Relaxed structures from a DFT study of cleavage through a sheet of interstitial H in the (111) plane of Al (Fm-3m); 14.52 H per nm² or 1 per primitive cell of the plane, neutral cell, cut between atomic planes 2.30 Å apart

They can include metastable forms, forms that only their symmetry keeps from distorting, and reference structures, such as a clean host or a free molecule. Many lattices were held, and may come from another functional. Learned potentials proposed many of the starting structures, and made any amorphous part.

A slab (7 Al and 1 H atoms), relaxed in r2SCAN with the first atom held:
8
Lattice="2.82 0 0 1.41 2.4422 0 0 0 26.3" pbc="T T F"
Al 1.41 0.814 13.158
Al 1.411 0.81 6.214
Al 2.822 1.625 8.537
Al 1.411 2.439 10.846
Al 2.819 1.628 15.464
Al 4.225 2.438 17.788
Al 1.403 0.811 20.019
H 2.804 1.612 21.035

A slab (7 Al and 1 H atoms), relaxed in r2SCAN with the first atom held:
8
Lattice="2.82 0 0 1.41 2.4422 0 0 0 26.3" pbc="T T F"
Al 1.41 0.814 13.158
Al 1.408 0.811 6.179
Al 2.819 1.63 8.517
Al 1.409 2.439 10.835
Al 2.82 1.604 15.471
Al 0.001 0.002 17.796
Al 1.411 0.828 20.063
H 1.4 0.397 21.607

A slab (7 Al and 1 H atoms), relaxed in r2SCAN with the first atom held:
8
Lattice="2.82 0 0 1.41 2.4422 0 0 0 26.3" pbc="T T F"
Al 1.41 0.814 13.158
Al 1.408 0.809 6.215
Al 2.827 1.623 8.537
Al 0.002 0 10.846
Al 2.824 1.633 15.464
Al 2.817 0.031 17.788
Al 1.411 0.86 20.015
H 2.815 1.694 21.023

A periodic cell of the crystal with a sheet of the guest (7 Al and 1 H atoms), relaxed in r2SCAN with its height free:
8
Lattice="2.82 0 0 1.41 2.4422 0 -1.41 0.8141 17.565" pbc="T T T"
Al 0.95 0.533 1.665
Al 2.636 1.506 4.048
Al 1.324 2.377 6.37
Al 1.5 0.85 8.691
Al 0.267 1.767 11.014
Al 1.8 2.652 13.338
Al -0.805 1.148 15.705
H -0.638 1.245 17.47

A periodic cell of the crystal with a sheet of the guest (7 Al and 1 H atoms), relaxed in r2SCAN with its height free:
8
Lattice="2.82 0 0 1.41 2.4422 0 -1.41 0.8141 17.5655" pbc="T T T"
Al 1.989 0.687 1.744
Al 3.177 1.63 4.115
Al 1.644 2.514 6.44
Al 1.452 0.998 8.766
Al 2.669 1.923 11.091
Al 1.136 2.808 13.416
Al 0.914 1.308 15.788
H 0.747 1.405 17.548
